Relaxed surfaces of Ba4Sb6O19 (I41/amd)

Miller indices refer to the conventional cell with roughly a = 7.5 Å, c = 31.6 Å. A slab's termination, or an adsorbate's site, needn't be the most stable one. Unless it was free, the lattice is the bulk crystal's, which may come from another functional.

A (213) slab (32 Ba, 152 O and 48 Sb atoms), relaxed in r2SCAN with the first 116 atoms held:
232
Lattice="16.5381 0 0 1.7058 16.7094 0 0 0 30.5876" pbc="T T F"
O 15.066 1.839 12.34
O 13.18 3.981 12.329
O 10.496 4.638 12.295
O 10.104 7.41 12.334
O 5.561 10.196 12.281
O 3.282 15.105 12.337
O 17.144 15.796 12.287
O 8.215 9.543 12.353
O 5.227 12.973 12.356
O 11.551 15.704 12.526
O 15.835 4.474 12.763
O 10.9 10.061 12.758
O 5.957 15.642 12.775
Sb 5.71 0.261 12.926
Sb 13.979 0.261 12.926
Ba 3.379 3.127 12.919
Sb 8.969 5.803 12.924
Sb 0.7 5.855 12.941
Sb 6.563 8.616 12.926
Sb 4.157 11.429 12.928
Sb 12.426 11.377 12.911
Ba 9.747 14.105 12.933
Sb 1.571 14.173 12.874
Sb 11.556 3.059 12.978
O 7.169 1.59 13.077
O 2.227 7.17 13.094
O 13.83 12.758 13.089
O 1.576 1.527 13.326
O 9.845 2.127 13.515
O 7.9 4.259 13.496
O 4.911 7.689 13.499
O 3.022 9.822 13.518
O 16.485 13.251 13.523
O 14.599 15.393 13.512
O 12.52 1.436 13.565
O 7.565 7.036 13.571
O 2.631 12.594 13.557
O 4.624 1.216 14.311
O 1.576 4.66 14.314
O 16.169 6.791 14.296
O 13.17 10.213 14.326
O 11.291 12.354 14.317
O 8.225 15.793 14.295
Ba 17.211 10.858 14.397
Ba 8.942 11.001 14.442
Sb 8.134 2.581 14.49
Ba 11.648 8.049 14.473
Sb 14.832 13.681 14.525
Ba 16.31 2.603 14.577
Sb 3.287 8.071 14.56
Ba 4.184 16.361 14.608
O 14.788 0.44 14.723
O 9.845 5.993 14.735
O 6.797 9.436 14.738
O 1.835 15.008 14.733
Ba 12.453 16.504 14.653
O 11.79 3.861 14.754
O 4.901 11.569 14.755
O 8.399 0.831 15.532
O 3.855 3.617 15.479
O 1.576 8.525 15.535
O 15.438 9.217 15.484
O 15.066 11.969 15.538
O 13.18 14.111 15.526
O 10.496 14.768 15.492
O 6.51 2.963 15.551
O 3.521 6.394 15.554
O 9.845 9.125 15.724
O 9.194 3.482 15.956
O 4.251 9.063 15.973
O 15.835 14.604 15.96
Sb 4.857 2.037 16.124
Sb 2.451 4.85 16.126
Sb 10.72 4.797 16.109
Ba 8.041 7.526 16.131
Sb 16.403 7.594 16.072
Sb 5.71 10.391 16.124
Sb 13.979 10.391 16.124
Ba 3.379 13.257 16.117
Sb 8.969 15.933 16.122
Sb 17.238 15.985 16.138
Sb 11.556 13.189 16.175
O 0.521 0.591 16.292
O 12.124 6.178 16.287
O 7.169 11.72 16.275
O 1.576 11.658 16.524
O 3.205 1.11 16.697
O 1.316 3.242 16.715
O 14.779 6.672 16.721
O 12.893 8.814 16.71
O 9.845 12.257 16.713
O 7.9 14.389 16.694
O 5.86 0.457 16.769
O 0.925 6.015 16.755
O 12.52 11.566 16.763
O 14.463 0.212 17.493
O 11.464 3.634 17.524
O 9.585 5.775 17.515
O 6.519 9.213 17.493
O 4.624 11.346 17.509
O 1.576 14.79 17.512
Ba 15.505 4.279 17.595
Ba 7.236 4.421 17.64
Ba 9.943 1.47 17.671
Sb 13.126 7.102 17.723
Sb 8.134 12.711 17.688
Sb 1.581 1.492 17.758
Ba 2.479 9.782 17.806
Ba 16.31 12.733 17.775
O 5.091 2.857 17.936
O 16.668 8.429 17.931
Ba 10.748 9.925 17.851
O 14.788 10.57 17.921
O 9.845 16.123 17.933
O 3.195 4.99 17.952
O 11.79 13.992 17.952
Ba 13.575 4.422 7.945
Ba 2.09 7.369 7.884
Ba 10.379 7.525 7.912
O 1.498 3.203 7.972
O 14.495 6.801 8.215
Sb 4.937 4.467 8.288
O 8.461 5.961 8.325
O 11.748 2.489 8.375
O 6.286 7.835 8.508
O 11.559 12.452 8.532
O 11.499 5.613 8.842
O 4.998 2.592 8.872
O 17.079 5.67 9.028
O 9.588 15.607 8.953
O 6.997 16.66 8.97
O 3.25 5.075 9.121
O 16.708 8.399 9.122
Ba 9.718 4.019 9.372
Sb 1.505 4.062 9.636
O 12.817 16.671 9.58
Sb 7.355 6.78 9.684
Sb 15.645 6.903 9.74
O 3.225 8.447 9.708
Ba 5.293 9.904 9.665
O 5.971 5.24 9.752
Sb 8.009 15.165 9.781
Sb 4.099 1.183 9.853
Sb 12.285 1.422 9.855
O 13.9 2.572 9.897
O 8.858 8.164 9.873
Sb 13.325 9.509 9.864
Sb 10.414 12.326 9.934
O 11.506 8.716 10.247
O 9.532 10.68 10.174
O 6.382 14.133 10.161
O 14.589 5.205 10.325
O 4.629 16.298 10.333
O 2.638 2.341 10.352
O 16.49 3.096 10.371
O 8.889 13.382 10.406
O 14.252 8.052 10.733
Ba 0.575 0.655 11.017
Ba 8.977 0.686 11.031
O 13.225 0.137 11.111
O 8.297 5.67 11.081
O 6.322 7.824 11.142
Ba 1.447 9.513 11.066
O 3.428 11.242 11.143
O 1.427 13.382 11.145
Ba 13.449 14.617 11.053
O 11.162 2.335 11.169
Ba 12.33 6.236 11.165
Ba 4.025 6.547 11.226
Sb 14.849 3.548 11.348
Sb 9.801 9.067 11.308
O 13.448 10.646 11.438
O 4.961 1.423 11.548
O 1.865 4.845 11.495
O 16.601 7.018 11.503
O 11.462 12.599 11.548
Sb 4.989 14.669 11.464
O 8.391 15.95 11.535
O 4.083 13.948 18.567
O 16.44 1.947 18.719
O 11.463 7.494 18.689
O 8.731 8.216 18.747
O 8.42 10.942 18.712
O 13.779 2.608 18.797
O 13.39 5.411 18.795
O 6.597 13.206 18.811
O 3.628 16.569 18.818
O 8.086 2.375 19.073
O 9.277 13.474 19.094
O 2.597 2.419 19.196
O 14.041 8.089 19.178
Sb 7.258 9.466 19.227
Sb 4.989 12.267 19.211
Sb 10.62 14.891 19.214
Sb 2.517 15.047 19.198
Sb 14.779 0.897 19.278
Sb 12.285 3.827 19.285
Sb 3.979 3.868 19.295
Sb 15.628 9.322 19.265
O 5.427 5.291 19.402
Sb 9.872 6.573 19.418
Ba 6.258 0.525 19.493
O 16.843 10.731 19.526
O 12.269 16.1 19.495
Ba 1.573 6.593 19.613
O 11.218 2.237 19.862
O 10.758 4.854 19.943
O 8.123 5.59 19.857
O 17.587 16.126 19.923
O 13.152 0.026 20.038
O 16.341 5.018 20.008
O 5.934 10.674 19.985
O 6.362 8.026 20.189
O 3.494 11.816 20.256
O 2.041 13.651 20.375
O 5.089 2.67 20.693
O 2.983 4.641 20.72
O 16.188 8.197 20.711
O 9.722 15.644 20.662
Sb 11.476 0.548 20.834
Sb 6.497 6.163 20.807
O 6.361 3.045 20.916
O 15.178 1.731 21.051
O 13.034 4.019 21.126
O 9.95 7.29 21.142
Ba 0.909 3.124 21.183
Ba 14.539 6.319 21.202
Ba 9.056 3.162 21.254
O 10.033 0.818 21.958
Sb 13.931 2.659 22.143
O 12.563 1.411 22.449
O 15.07 3.696 23.145

A (213) slab (32 Ba, 152 O and 48 Sb atoms), relaxed in r2SCAN with the first 116 atoms held:
232
Lattice="16.5381 0 0 1.7058 16.7094 0 0 0 30.5876" pbc="T T F"
O 15.066 1.839 12.34
O 13.18 3.981 12.329
O 10.496 4.638 12.295
O 10.104 7.41 12.334
O 5.561 10.196 12.281
O 3.282 15.105 12.337
O 17.144 15.796 12.287
O 8.215 9.543 12.353
O 5.227 12.973 12.356
O 11.551 15.704 12.526
O 15.835 4.474 12.763
O 10.9 10.061 12.758
O 5.957 15.642 12.775
Sb 5.71 0.261 12.926
Sb 13.979 0.261 12.926
Ba 3.379 3.127 12.919
Sb 8.969 5.803 12.924
Sb 0.7 5.855 12.941
Sb 6.563 8.616 12.926
Sb 4.157 11.429 12.928
Sb 12.426 11.377 12.911
Ba 9.747 14.105 12.933
Sb 1.571 14.173 12.874
Sb 11.556 3.059 12.978
O 7.169 1.59 13.077
O 2.227 7.17 13.094
O 13.83 12.758 13.089
O 1.576 1.527 13.326
O 9.845 2.127 13.515
O 7.9 4.259 13.496
O 4.911 7.689 13.499
O 3.022 9.822 13.518
O 16.485 13.251 13.523
O 14.599 15.393 13.512
O 12.52 1.436 13.565
O 7.565 7.036 13.571
O 2.631 12.594 13.557
O 4.624 1.216 14.311
O 1.576 4.66 14.314
O 16.169 6.791 14.296
O 13.17 10.213 14.326
O 11.291 12.354 14.317
O 8.225 15.793 14.295
Ba 17.211 10.858 14.397
Ba 8.942 11.001 14.442
Sb 8.134 2.581 14.49
Ba 11.648 8.049 14.473
Sb 14.832 13.681 14.525
Ba 16.31 2.603 14.577
Sb 3.287 8.071 14.56
Ba 4.184 16.361 14.608
O 14.788 0.44 14.723
O 9.845 5.993 14.735
O 6.797 9.436 14.738
O 1.835 15.008 14.733
Ba 12.453 16.504 14.653
O 11.79 3.861 14.754
O 4.901 11.569 14.755
O 8.399 0.831 15.532
O 3.855 3.617 15.479
O 1.576 8.525 15.535
O 15.438 9.217 15.484
O 15.066 11.969 15.538
O 13.18 14.111 15.526
O 10.496 14.768 15.492
O 6.51 2.963 15.551
O 3.521 6.394 15.554
O 9.845 9.125 15.724
O 9.194 3.482 15.956
O 4.251 9.063 15.973
O 15.835 14.604 15.96
Sb 4.857 2.037 16.124
Sb 2.451 4.85 16.126
Sb 10.72 4.797 16.109
Ba 8.041 7.526 16.131
Sb 16.403 7.594 16.072
Sb 5.71 10.391 16.124
Sb 13.979 10.391 16.124
Ba 3.379 13.257 16.117
Sb 8.969 15.933 16.122
Sb 17.238 15.985 16.138
Sb 11.556 13.189 16.175
O 0.521 0.591 16.292
O 12.124 6.178 16.287
O 7.169 11.72 16.275
O 1.576 11.658 16.524
O 3.205 1.11 16.697
O 1.316 3.242 16.715
O 14.779 6.672 16.721
O 12.893 8.814 16.71
O 9.845 12.257 16.713
O 7.9 14.389 16.694
O 5.86 0.457 16.769
O 0.925 6.015 16.755
O 12.52 11.566 16.763
O 14.463 0.212 17.493
O 11.464 3.634 17.524
O 9.585 5.775 17.515
O 6.519 9.213 17.493
O 4.624 11.346 17.509
O 1.576 14.79 17.512
Ba 15.505 4.279 17.595
Ba 7.236 4.421 17.64
Ba 9.943 1.47 17.671
Sb 13.126 7.102 17.723
Sb 8.134 12.711 17.688
Sb 1.581 1.492 17.758
Ba 2.479 9.782 17.806
Ba 16.31 12.733 17.775
O 5.091 2.857 17.936
O 16.668 8.429 17.931
Ba 10.748 9.925 17.851
O 14.788 10.57 17.921
O 9.845 16.123 17.933
O 3.195 4.99 17.952
O 11.79 13.992 17.952
Ba 13.574 4.419 7.944
Ba 2.092 7.367 7.88
Ba 10.378 7.525 7.913
O 1.496 3.201 7.972
O 14.513 6.793 8.202
Sb 4.94 4.465 8.288
O 8.464 5.961 8.327
O 11.75 2.488 8.374
O 6.28 7.829 8.508
O 11.558 12.451 8.529
O 11.506 5.615 8.843
O 4.997 2.59 8.871
O 17.084 5.669 9.031
O 9.588 15.604 8.951
O 6.997 16.659 8.97
O 3.251 5.069 9.12
O 16.709 8.397 9.121
Ba 9.72 4.021 9.375
Sb 1.508 4.06 9.639
O 12.816 16.672 9.579
Sb 7.354 6.78 9.684
Sb 15.649 6.9 9.739
O 3.224 8.444 9.703
Ba 5.293 9.908 9.668
O 5.973 5.236 9.753
Sb 8.009 15.164 9.781
Sb 4.099 1.182 9.853
Sb 12.286 1.421 9.856
O 13.9 2.572 9.896
O 8.856 8.166 9.872
Sb 13.322 9.512 9.863
Sb 10.414 12.326 9.933
O 11.505 8.715 10.248
O 9.533 10.68 10.173
O 6.381 14.133 10.16
O 14.59 5.206 10.324
O 4.628 16.299 10.333
O 2.637 2.34 10.352
O 16.491 3.095 10.37
O 8.888 13.381 10.407
O 14.249 8.049 10.721
Ba 0.572 0.65 11.013
Ba 8.977 0.686 11.033
O 13.226 0.138 11.11
O 8.299 5.671 11.08
O 6.323 7.823 11.143
Ba 1.454 9.518 11.064
O 3.431 11.238 11.144
O 1.422 13.392 11.142
Ba 13.451 14.616 11.055
O 11.163 2.336 11.168
Ba 12.331 6.236 11.17
Ba 4.024 6.549 11.225
Sb 14.849 3.548 11.349
Sb 9.801 9.068 11.308
O 13.451 10.64 11.442
O 4.96 1.423 11.548
O 1.865 4.845 11.496
O 16.599 7.019 11.504
O 11.465 12.598 11.546
Sb 4.989 14.668 11.464
O 8.391 15.95 11.535
O 4.073 13.935 18.607
O 16.437 1.958 18.714
O 11.462 7.494 18.688
O 8.737 8.214 18.745
O 8.432 10.937 18.698
O 13.774 2.612 18.79
O 13.389 5.413 18.796
O 6.585 13.188 18.802
O 3.618 16.562 18.808
O 8.096 2.38 19.056
O 9.276 13.48 19.096
O 2.595 2.418 19.196
O 14.035 8.089 19.182
Sb 7.265 9.466 19.225
Sb 4.978 12.243 19.223
Sb 10.624 14.893 19.212
Sb 2.5 15.044 19.208
Sb 14.776 0.907 19.276
Sb 12.282 3.83 19.286
Sb 3.978 3.866 19.299
Sb 15.619 9.316 19.262
O 5.428 5.285 19.404
Sb 9.871 6.572 19.414
Ba 6.262 0.55 19.489
O 16.822 10.732 19.541
O 12.269 16.099 19.492
Ba 1.579 6.594 19.613
O 11.214 2.241 19.864
O 10.756 4.858 19.944
O 8.125 5.592 19.864
O 17.589 16.156 19.929
O 13.15 0.034 20.037
O 16.339 5.022 20.01
O 5.971 10.675 20.007
O 6.362 8.016 20.169
O 3.473 11.68 20.179
O 1.951 13.654 20.343
O 5.063 2.665 20.701
O 2.974 4.647 20.715
O 16.187 8.198 20.711
O 9.731 15.638 20.672
Sb 11.474 0.55 20.831
Sb 6.493 6.165 20.809
O 6.337 3.033 20.944
O 15.168 1.749 21.049
O 13.029 4.023 21.126
O 9.956 7.297 21.139
Ba 0.908 3.123 21.18
Ba 9.034 3.16 21.241
Ba 14.542 6.311 21.209
O 10.022 0.808 21.951
Sb 13.919 2.664 22.147
O 12.55 1.414 22.449
O 15.051 3.703 23.155

A (112) slab (24 Ba, 114 O and 36 Sb atoms), relaxed in r2SCAN with the first 82 atoms held:
174
Lattice="10.6228 0 0 0 16.5381 0 0 0 31.2532" pbc="T T F"
O 1.328 6.932 12.166
O 3.984 15.201 12.166
Sb 0.027 3.277 12.299
Sb 5.284 11.546 12.299
Ba 5.237 3.184 12.375
Ba 0.075 11.453 12.375
O 6.639 8.035 12.54
O 9.295 16.304 12.54
O 3.999 7.267 12.93
O 1.313 15.536 12.93
O 0.711 1.652 13.195
O 7.256 1.662 13.166
Sb 2.628 5.863 13.176
O 4.6 9.921 13.195
O 8.678 9.931 13.166
Sb 2.683 14.132 13.176
Ba 8.042 5.89 13.293
Ba 7.892 14.159 13.293
O 1.328 4.336 13.425
O 3.984 12.606 13.425
O 9.295 3.541 13.82
O 6.639 11.81 13.82
Sb 0 0 14.021
Sb 5.311 8.269 14.021
O 3.984 4.728 14.222
O 1.328 12.997 14.222
O 6.639 3.933 14.616
O 9.295 12.202 14.616
Ba 2.73 2.379 14.749
Ba 2.581 10.648 14.749
O 6.023 6.617 14.847
O 9.912 14.886 14.847
Sb 7.94 2.406 14.866
O 1.944 6.607 14.876
Sb 7.995 10.675 14.866
O 3.367 14.876 14.876
O 9.31 1.002 15.112
O 6.624 9.271 15.112
O 1.328 0.234 15.502
O 3.984 8.503 15.502
Sb 5.339 4.992 15.743
Ba 10.548 5.085 15.667
Sb 10.595 13.261 15.743
Ba 5.386 13.354 15.667
O 6.639 1.337 15.876
O 9.295 9.606 15.876
O 3.968 0.606 16.28
O 1.343 8.875 16.28
O 1.328 3.282 16.536
O 4.612 3.282 16.536
O 8.666 3.282 16.536
Sb 2.656 7.416 16.536
O 0.699 11.551 16.536
O 3.984 11.551 16.536
O 7.268 11.551 16.536
Sb 2.656 15.685 16.536
O 3.968 5.957 16.792
O 1.343 14.226 16.792
O 6.639 5.227 17.196
O 9.295 13.496 17.196
Sb 5.339 1.571 17.329
Sb 10.595 9.84 17.329
Ba 10.548 1.478 17.405
Ba 5.386 9.747 17.405
O 1.328 6.33 17.57
O 3.984 14.599 17.57
O 9.31 5.561 17.96
O 6.624 13.83 17.96
Sb 7.94 4.157 18.206
O 3.367 8.225 18.196
O 9.912 8.215 18.225
Sb 7.995 12.426 18.206
O 1.944 16.494 18.196
O 6.023 16.485 18.225
Ba 2.73 4.184 18.323
Ba 2.581 12.453 18.323
O 6.639 2.631 18.456
O 9.295 10.9 18.456
O 3.984 1.835 18.85
O 1.328 10.104 18.85
Sb 0 6.563 19.051
Sb 5.311 14.832 19.051
O 6.617 0.63 7.844
O 6.91 6.398 7.847
O 9.317 8.899 7.844
O 9.025 14.667 7.847
O 5.631 3.051 8.058
O 10.303 11.32 8.058
Sb 8.213 7.519 8.483
Sb 7.721 15.788 8.483
O 3.758 4.891 8.762
O 1.554 13.16 8.762
Sb 5.263 1.589 9.138
Sb 0.048 9.858 9.138
O 9.399 6.241 9.24
O 6.536 14.51 9.24
Ba 7.876 4.043 9.377
Ba 8.058 12.312 9.377
O 1.308 5.495 9.64
O 4.003 13.764 9.64
O 0.77 8.173 9.667
O 4.541 16.442 9.667
O 8.737 0.118 9.863
O 7.198 8.387 9.863
Sb 2.613 4.094 10.01
Sb 2.698 12.363 10.01
O 3.796 2.459 10.167
O 1.516 10.728 10.167
Ba 5.018 6.761 10.293
Ba 0.293 15.03 10.293
O 6.638 1.897 10.502
O 9.296 10.166 10.502
Sb 0.1 6.597 10.701
Sb 5.211 14.866 10.701
O 1.281 2.945 10.811
O 4.031 11.214 10.811
O 9.234 2.367 11.235
O 6.7 10.636 11.235
O 6.574 5.025 11.287
O 9.36 13.294 11.287
Sb 8 0.866 11.556
O 3.385 4.941 11.595
O 9.919 4.972 11.558
O 9.261 7.639 11.636
Sb 7.934 9.135 11.556
O 1.927 13.21 11.595
O 6.016 13.241 11.558
O 6.673 15.908 11.636
O 9.299 2.989 19.261
O 6.635 11.258 19.261
O 1.28 2.145 19.567
O 4.031 10.414 19.567
O 0.725 4.909 19.828
O 4.586 13.178 19.828
Sb 2.66 0.708 19.873
Sb 2.651 8.977 19.873
Ba 7.872 0.77 19.973
O 7.3 4.815 19.956
Ba 8.063 9.039 19.973
O 8.634 13.084 19.956
O 1.285 7.562 20.161
O 4.026 15.831 20.161
O 9.349 6.799 20.544
O 6.585 15.068 20.544
Sb 0.09 3.265 20.726
Sb 5.222 11.534 20.726
O 3.959 7.799 20.797
O 1.353 16.068 20.797
Ba 5.133 3.419 21.04
Ba 0.178 11.688 21.04
O 6.644 7.136 21.225
O 9.29 15.405 21.225
O 3.275 1.498 21.557
O 9.923 1.575 21.628
Sb 8.018 5.693 21.633
O 2.036 9.767 21.557
O 6.011 9.844 21.628
Sb 7.917 13.962 21.633
O 9.429 4.221 21.872
O 6.505 12.49 21.872
O 6.498 1.579 22.004
O 1.57 3.345 21.992
O 9.436 9.848 22.004
O 3.742 11.614 21.992
Sb 5.248 8.085 22.189
Sb 0.064 16.354 22.189
Ba 0.229 7.847 22.54
Ba 5.082 16.116 22.54
O 6.799 4.588 22.653
O 9.135 12.857 22.653
O 8.729 6.655 23.143
O 7.206 14.924 23.143
Ba 8.131 2.64 23.436
Ba 7.804 10.909 23.436

A (112) slab (24 Ba, 114 O and 36 Sb atoms), relaxed in r2SCAN with the first 82 atoms held:
174
Lattice="10.6228 0 0 0 16.5381 0 0 0 31.2532" pbc="T T F"
O 1.328 6.932 12.166
O 3.984 15.201 12.166
Sb 0.027 3.277 12.299
Sb 5.284 11.546 12.299
Ba 5.237 3.184 12.375
Ba 0.075 11.453 12.375
O 6.639 8.035 12.54
O 9.295 16.304 12.54
O 3.999 7.267 12.93
O 1.313 15.536 12.93
O 0.711 1.652 13.195
O 7.256 1.662 13.166
Sb 2.628 5.863 13.176
O 4.6 9.921 13.195
O 8.678 9.931 13.166
Sb 2.683 14.132 13.176
Ba 8.042 5.89 13.293
Ba 7.892 14.159 13.293
O 1.328 4.336 13.425
O 3.984 12.606 13.425
O 9.295 3.541 13.82
O 6.639 11.81 13.82
Sb 0 0 14.021
Sb 5.311 8.269 14.021
O 3.984 4.728 14.222
O 1.328 12.997 14.222
O 6.639 3.933 14.616
O 9.295 12.202 14.616
Ba 2.73 2.379 14.749
Ba 2.581 10.648 14.749
O 6.023 6.617 14.847
O 9.912 14.886 14.847
Sb 7.94 2.406 14.866
O 1.944 6.607 14.876
Sb 7.995 10.675 14.866
O 3.367 14.876 14.876
O 9.31 1.002 15.112
O 6.624 9.271 15.112
O 1.328 0.234 15.502
O 3.984 8.503 15.502
Sb 5.339 4.992 15.743
Ba 10.548 5.085 15.667
Sb 10.595 13.261 15.743
Ba 5.386 13.354 15.667
O 6.639 1.337 15.876
O 9.295 9.606 15.876
O 3.968 0.606 16.28
O 1.343 8.875 16.28
O 1.328 3.282 16.536
O 4.612 3.282 16.536
O 8.666 3.282 16.536
Sb 2.656 7.416 16.536
O 0.699 11.551 16.536
O 3.984 11.551 16.536
O 7.268 11.551 16.536
Sb 2.656 15.685 16.536
O 3.968 5.957 16.792
O 1.343 14.226 16.792
O 6.639 5.227 17.196
O 9.295 13.496 17.196
Sb 5.339 1.571 17.329
Sb 10.595 9.84 17.329
Ba 10.548 1.478 17.405
Ba 5.386 9.747 17.405
O 1.328 6.33 17.57
O 3.984 14.599 17.57
O 9.31 5.561 17.96
O 6.624 13.83 17.96
Sb 7.94 4.157 18.206
O 3.367 8.225 18.196
O 9.912 8.215 18.225
Sb 7.995 12.426 18.206
O 1.944 16.494 18.196
O 6.023 16.485 18.225
Ba 2.73 4.184 18.323
Ba 2.581 12.453 18.323
O 6.639 2.631 18.456
O 9.295 10.9 18.456
O 3.984 1.835 18.85
O 1.328 10.104 18.85
Sb 0 6.563 19.051
Sb 5.311 14.832 19.051
O 6.619 0.628 7.844
O 6.908 6.395 7.848
O 9.315 8.897 7.844
O 9.027 14.664 7.848
O 5.642 3.049 8.058
O 10.293 11.318 8.058
Sb 8.211 7.517 8.483
Sb 7.723 15.786 8.483
O 3.757 4.895 8.763
O 1.555 13.164 8.763
Sb 5.265 1.59 9.137
Sb 0.047 9.859 9.137
O 9.396 6.239 9.242
O 6.538 14.508 9.242
Ba 7.88 4.036 9.369
Ba 8.054 12.305 9.369
O 1.307 5.496 9.641
O 4.004 13.765 9.641
O 0.767 8.173 9.666
O 4.545 16.442 9.666
O 8.738 0.117 9.863
O 7.196 8.386 9.863
Sb 2.614 4.095 10.009
Sb 2.698 12.365 10.009
O 3.797 2.46 10.166
O 1.514 10.729 10.166
Ba 5.01 6.769 10.292
Ba 0.302 15.038 10.292
O 6.64 1.896 10.503
O 9.295 10.165 10.503
Sb 0.1 6.597 10.702
Sb 5.212 14.866 10.702
O 1.282 2.947 10.81
O 4.03 11.216 10.81
O 9.235 2.367 11.234
O 6.699 10.636 11.234
O 6.572 5.023 11.284
O 9.363 13.292 11.284
Sb 8 0.866 11.556
O 3.385 4.942 11.595
O 9.917 4.972 11.559
O 9.261 7.638 11.637
Sb 7.934 9.135 11.556
O 1.926 13.211 11.595
O 6.017 13.241 11.559
O 6.674 15.907 11.637
O 9.297 2.989 19.262
O 6.638 11.258 19.262
O 1.286 2.151 19.583
O 4.026 10.42 19.583
O 0.719 4.904 19.817
O 4.592 13.173 19.817
Sb 2.665 0.706 19.88
O 7.287 4.816 19.949
Sb 2.647 8.976 19.88
O 8.648 13.085 19.949
Ba 7.864 0.776 19.981
Ba 8.07 9.045 19.981
O 1.29 7.546 20.155
O 4.021 15.815 20.155
O 9.344 6.797 20.542
O 6.59 15.066 20.542
Sb 0.082 3.273 20.735
Sb 5.229 11.542 20.735
O 3.959 7.802 20.802
O 1.352 16.071 20.802
Ba 5.115 3.403 21.055
Ba 0.196 11.672 21.055
O 6.636 7.14 21.215
O 9.298 15.409 21.215
O 3.314 1.468 21.552
O 9.913 1.578 21.63
Sb 8 5.694 21.622
O 1.998 9.737 21.552
O 6.022 9.847 21.63
Sb 7.935 13.963 21.622
O 9.403 4.23 21.866
O 6.531 12.499 21.866
O 6.499 1.572 22.023
O 1.512 3.389 22.034
O 9.435 9.841 22.023
O 3.8 11.658 22.034
Sb 5.249 8.093 22.191
Sb 0.063 16.362 22.191
Ba 0.241 7.83 22.537
Ba 5.071 16.1 22.537
O 6.783 4.589 22.648
O 9.151 12.858 22.648
O 8.697 6.665 23.138
O 7.238 14.934 23.138
Ba 8.129 2.651 23.445
Ba 7.805 10.92 23.445
